Relaxed crystal structures

K3Al3Sb4 (Pnna), relaxed in r2SCAN:
{"group": "Pnna", "cell": {"a": 6.654, "b": 15.853, "c": 12.9}, "sites": [["K", "8e", 0.4624, 0.0772, 0.139], ["K", "4c", 0.25, 0, 0.5831], ["Al", "4d", 0.1636, 0.25, 0.25], ["Al", "8e", 0.1748, 0.2497, 0.9822], ["Sb", "8e", 0.3903, 0.3433, 0.1153], ["Sb", "8e", 0.9534, 0.1511, 0.1189]]}

Cs3Al3Sb4 (P21/c), relaxed in r2SCAN:
{"group": "P2_1/n", "cell": {"a": 6.777, "b": 16.625, "c": 13.478, "beta": 93.19}, "sites": [["Cs", "4e", 0.447, 0.0827, 0.0921], ["Cs", "4e", 0.4291, 0.4466, 0.3038], ["Cs", "4e", 0.3246, 0.0425, 0.5881], ["Al", "4e", 0.132, 0.2473, 0.1964], ["Al", "4e", 0.1357, 0.2557, 0.9241], ["Al", "4e", 0.1367, 0.2456, 0.4604], ["Sb", "4e", 0.3563, 0.3348, 0.0651], ["Sb", "4e", 0.3384, 0.1537, 0.3358], ["Sb", "4e", -0.07, 0.1618, 0.0513], ["Sb", "4e", -0.0861, 0.3342, 0.3258]]}
